Relaxed structures: P-3m1 Sm2O2S(0001) on P63/mmc WSe2(0001)

7 cells of Sm2O2S(0001) on 9 of WSe2(0001), with [41-50] along [11-20]; the film is strained by −3.9% and −3.9% in the plane and +3.1% along its normal. The learned potential PET-MAD placed the film on the substrate, for up to three pairs of terminations. DFT then relaxed up to 6 Å on each side of the interface, with the rest of the substrate held and the rest of the film rigid, and the same atoms of each slab alone.

The interface (42 O, 21 S, 72 Se, 42 Sm and 36 W atoms), relaxed in r2SCAN+rVV10:
213
Lattice="9.8979 0 0 -4.949 8.5719 0 0 0 60.48" pbc="T T F"
Se 1.656 0.946 7.868
Se 4.955 0.946 7.868
Se 8.255 0.946 7.868
Se 0.006 3.803 7.868
Se 3.306 3.803 7.868
Se 6.605 3.803 7.868
Se -1.643 6.66 7.868
Se 1.656 6.66 7.868
Se 4.955 6.66 7.868
W 0.004 1.898 9.531
W 3.303 1.898 9.531
W 6.602 1.898 9.531
W -1.646 4.755 9.531
W 1.653 4.755 9.531
W 4.953 4.755 9.531
W -3.296 7.613 9.531
W 0.004 7.613 9.531
W 3.303 7.613 9.531
Se 1.654 0.945 11.192
Se 4.953 0.945 11.192
Se 8.252 0.945 11.192
Se 0.004 3.802 11.192
Se 3.303 3.802 11.192
Se 6.603 3.802 11.192
Se -1.646 6.66 11.192
Se 1.653 6.66 11.192
Se 4.953 6.66 11.192
Se 0 1.905 14.508
Se 3.299 1.905 14.508
Se 6.599 1.905 14.508
Se -1.65 4.762 14.508
Se 1.65 4.762 14.508
Se 4.949 4.762 14.508
Se -3.299 7.619 14.508
Se 0 7.619 14.508
Se 3.299 7.619 14.508
W 1.65 0.952 16.174
W 4.949 0.952 16.174
W 8.248 0.952 16.174
W 0 3.81 16.174
W 3.299 3.81 16.174
W 6.599 3.81 16.174
W -1.65 6.667 16.174
W 1.65 6.667 16.174
W 4.949 6.667 16.174
Se 0 1.905 17.84
Se 3.299 1.905 17.84
Se 6.599 1.905 17.84
Se -1.65 4.762 17.84
Se 1.65 4.762 17.84
Se 4.949 4.762 17.84
Se -3.299 7.619 17.84
Se 0 7.619 17.84
Se 3.299 7.619 17.84
Se 1.65 0.952 21.049
Se 4.949 0.952 21.049
Se 8.248 0.952 21.049
Se 0 3.81 21.049
Se 3.299 3.81 21.049
Se 6.599 3.81 21.049
Se -1.65 6.667 21.049
Se 1.65 6.667 21.049
Se 4.949 6.667 21.049
W 0 1.905 22.715
W 3.299 1.905 22.715
W 6.599 1.905 22.715
W -1.65 4.762 22.715
W 1.65 4.762 22.715
W 4.949 4.762 22.715
W -3.299 7.619 22.715
W 0 7.619 22.715
W 3.299 7.619 22.715
Se 1.65 0.952 24.382
Se 4.949 0.952 24.382
Se 8.248 0.952 24.382
Se 0 3.81 24.382
Se 3.299 3.81 24.382
Se 6.599 3.81 24.382
Se -1.65 6.667 24.382
Se 1.65 6.667 24.382
Se 4.949 6.667 24.382
Se 0 1.9 27.603
Se 3.293 1.894 27.61
Se 6.585 1.903 27.61
Se 4.934 4.747 27.612
Se -1.656 4.753 27.621
Se 1.639 4.755 27.618
Se -3.309 7.598 27.607
Se -0.02 7.613 27.621
Se 3.28 7.613 27.605
W 1.644 0.933 29.269
W 4.939 0.948 29.282
W 8.242 0.952 29.262
W -0.004 3.798 29.282
W 3.287 3.796 29.281
W 6.588 3.804 29.282
W -1.665 6.654 29.289
W 1.633 6.664 29.28
W 4.929 6.655 29.267
Se 0.003 1.884 30.93
Se 3.287 1.889 30.948
Se 6.598 1.902 30.941
Se 1.645 4.757 30.949
Se 4.927 4.754 30.945
Se -3.33 7.598 30.938
Se 3.284 7.627 30.924
Se -1.656 4.743 30.953
Se -0.018 7.621 30.952
O 5.722 0.992 33.998
O -0.656 2.219 34.015
O 2.894 3.443 33.991
O 6.424 4.673 33.99
O 0.068 5.89 33.984
O 3.61 7.111 34.018
O -2.757 8.359 34.006
Sm 5.013 3.037 34.646
Sm -1.354 4.266 34.636
Sm 2.185 5.479 34.644
Sm -0.637 7.934 34.637
Sm 7.838 0.584 34.672
Sm 1.478 1.818 34.66
Sm 5.729 6.712 34.659
S 0.067 0.18 36.59
S 3.601 1.404 36.583
S 7.133 2.631 36.585
S 0.769 3.857 36.583
S 4.308 5.076 36.584
S -2.052 6.302 36.582
S 1.475 7.522 36.585
Sm 5.72 0.996 38.523
Sm -0.642 2.221 38.524
Sm 2.893 3.445 38.523
Sm 6.428 4.669 38.523
Sm 0.065 5.894 38.524
Sm 3.6 7.118 38.524
Sm -2.762 8.343 38.524
O 7.842 0.587 39.155
O 1.479 1.812 39.155
O 5.014 3.037 39.155
O -1.349 4.261 39.155
O 2.186 5.486 39.155
O 5.721 6.71 39.155
O -0.642 7.935 39.155
O 5.72 0.995 40.96
O -0.643 2.22 40.96
O 2.892 3.444 40.96
O 6.427 4.669 40.96
O 0.064 5.893 40.96
O 3.599 7.118 40.96
O -2.764 8.342 40.96
Sm 7.841 0.588 41.597
Sm 1.478 1.812 41.597
Sm 5.013 3.037 41.597
Sm -1.35 4.261 41.597
Sm 2.185 5.486 41.597
Sm 5.72 6.71 41.597
Sm -0.643 7.935 41.597
S 0.065 0.18 43.52
S 3.6 1.405 43.52
S 7.135 2.629 43.52
S 0.772 3.854 43.52
S 4.307 5.078 43.52
S -2.056 6.303 43.52
S 1.479 7.527 43.52
Sm 5.721 0.995 45.444
Sm -0.642 2.22 45.444
Sm 2.893 3.445 45.444
Sm 6.427 4.669 45.444
Sm 0.065 5.894 45.444
Sm 3.599 7.118 45.444
Sm -2.764 8.343 45.444
O 7.842 0.587 46.081
O 1.479 1.812 46.081
O 5.014 3.037 46.081
O -1.349 4.261 46.081
O 2.186 5.486 46.081
O 5.721 6.71 46.081
O -0.642 7.935 46.081
O 5.72 0.995 47.886
O -0.643 2.22 47.886
O 2.892 3.444 47.886
O 6.427 4.669 47.886
O 0.064 5.893 47.886
O 3.599 7.118 47.886
O -2.764 8.342 47.886
Sm 7.841 0.585 48.45
Sm 1.478 1.81 48.45
Sm 5.013 3.034 48.45
Sm -1.35 4.259 48.45
Sm 2.185 5.483 48.45
Sm 5.72 6.708 48.45
Sm -0.643 7.933 48.45
S 0.064 0.178 50.336
S 3.599 1.403 50.336
S 7.134 2.627 50.336
S 0.771 3.852 50.336
S 4.306 5.076 50.336
S -2.057 6.301 50.336
S 1.478 7.525 50.336
Sm 5.72 0.994 52.224
Sm -0.643 2.219 52.224
Sm 2.892 3.443 52.224
Sm 6.427 4.668 52.224
Sm 0.064 5.892 52.224
Sm 3.599 7.117 52.224
Sm -2.764 8.342 52.224
O 7.842 0.587 52.837
O 1.479 1.812 52.837
O 5.014 3.036 52.837
O -1.349 4.261 52.837
O 2.186 5.485 52.837
O 5.721 6.71 52.837
O -0.642 7.934 52.837

The strained slab of P-3m1 Sm2O2S(0001) alone (42 O, 21 S and 42 Sm atoms), relaxed in r2SCAN+rVV10:
105
Lattice="9.8979 0 0 -4.949 8.5719 0 0 0 32" pbc="T T F"
O 5.721 0.997 6.467
O -0.641 2.222 6.467
O 2.893 3.446 6.467
O 6.428 4.671 6.467
O 0.066 5.896 6.467
O 3.6 7.12 6.467
O -2.762 8.345 6.467
Sm 7.843 0.589 7.129
Sm 1.48 1.814 7.129
Sm 5.014 3.038 7.129
Sm -1.348 4.263 7.129
Sm 2.187 5.487 7.129
Sm 5.721 6.712 7.129
Sm -0.641 7.936 7.129
S 0.065 0.181 9.064
S 3.6 1.406 9.064
S 7.136 2.63 9.064
S 0.773 3.855 9.064
S 4.308 5.079 9.064
S -2.055 6.304 9.064
S 1.48 7.528 9.064
Sm 5.722 0.997 11.002
Sm -0.641 2.222 11.002
Sm 2.894 3.446 11.002
Sm 6.429 4.671 11.002
Sm 0.066 5.895 11.002
Sm 3.601 7.12 11.002
Sm -2.762 8.345 11.002
O 7.843 0.589 11.636
O 1.48 1.814 11.636
O 5.015 3.038 11.636
O -1.348 4.263 11.636
O 2.187 5.487 11.636
O 5.722 6.712 11.636
O -0.641 7.936 11.636
O 5.721 0.997 13.441
O -0.642 2.222 13.441
O 2.893 3.446 13.441
O 6.428 4.671 13.441
O 0.065 5.895 13.441
O 3.6 7.12 13.441
O -2.763 8.344 13.441
Sm 7.842 0.589 14.078
Sm 1.479 1.814 14.078
Sm 5.014 3.038 14.078
Sm -1.349 4.263 14.078
Sm 2.186 5.488 14.078
Sm 5.721 6.712 14.078
Sm -0.642 7.937 14.078
S 0.066 0.182 16.001
S 3.601 1.407 16.001
S 7.136 2.631 16.001
S 0.773 3.856 16.001
S 4.308 5.08 16.001
S -2.055 6.305 16.001
S 1.48 7.529 16.001
Sm 5.721 0.997 17.925
Sm -0.642 2.222 17.925
Sm 2.893 3.446 17.925
Sm 6.428 4.671 17.925
Sm 0.065 5.895 17.925
Sm 3.6 7.12 17.925
Sm -2.763 8.345 17.925
O 7.843 0.589 18.561
O 1.48 1.814 18.561
O 5.015 3.038 18.561
O -1.348 4.263 18.561
O 2.187 5.487 18.561
O 5.722 6.712 18.561
O -0.641 7.936 18.561
O 5.721 0.997 20.366
O -0.642 2.222 20.366
O 2.893 3.446 20.366
O 6.428 4.671 20.366
O 0.065 5.895 20.366
O 3.6 7.12 20.366
O -2.763 8.344 20.366
Sm 7.842 0.587 20.93
Sm 1.479 1.812 20.93
Sm 5.014 3.036 20.93
Sm -1.349 4.261 20.93
Sm 2.186 5.485 20.93
Sm 5.721 6.71 20.93
Sm -0.642 7.934 20.93
S 0.065 0.18 22.816
S 3.6 1.404 22.816
S 7.135 2.629 22.816
S 0.772 3.853 22.816
S 4.307 5.078 22.816
S -2.056 6.303 22.816
S 1.479 7.527 22.816
Sm 5.721 0.996 24.705
Sm -0.642 2.221 24.705
Sm 2.893 3.445 24.705
Sm 6.428 4.67 24.705
Sm 0.065 5.894 24.705
Sm 3.6 7.119 24.705
Sm -2.763 8.343 24.705
O 7.843 0.589 25.317
O 1.48 1.813 25.317
O 5.015 3.038 25.317
O -1.348 4.262 25.317
O 2.187 5.487 25.317
O 5.722 6.712 25.317
O -0.641 7.936 25.317
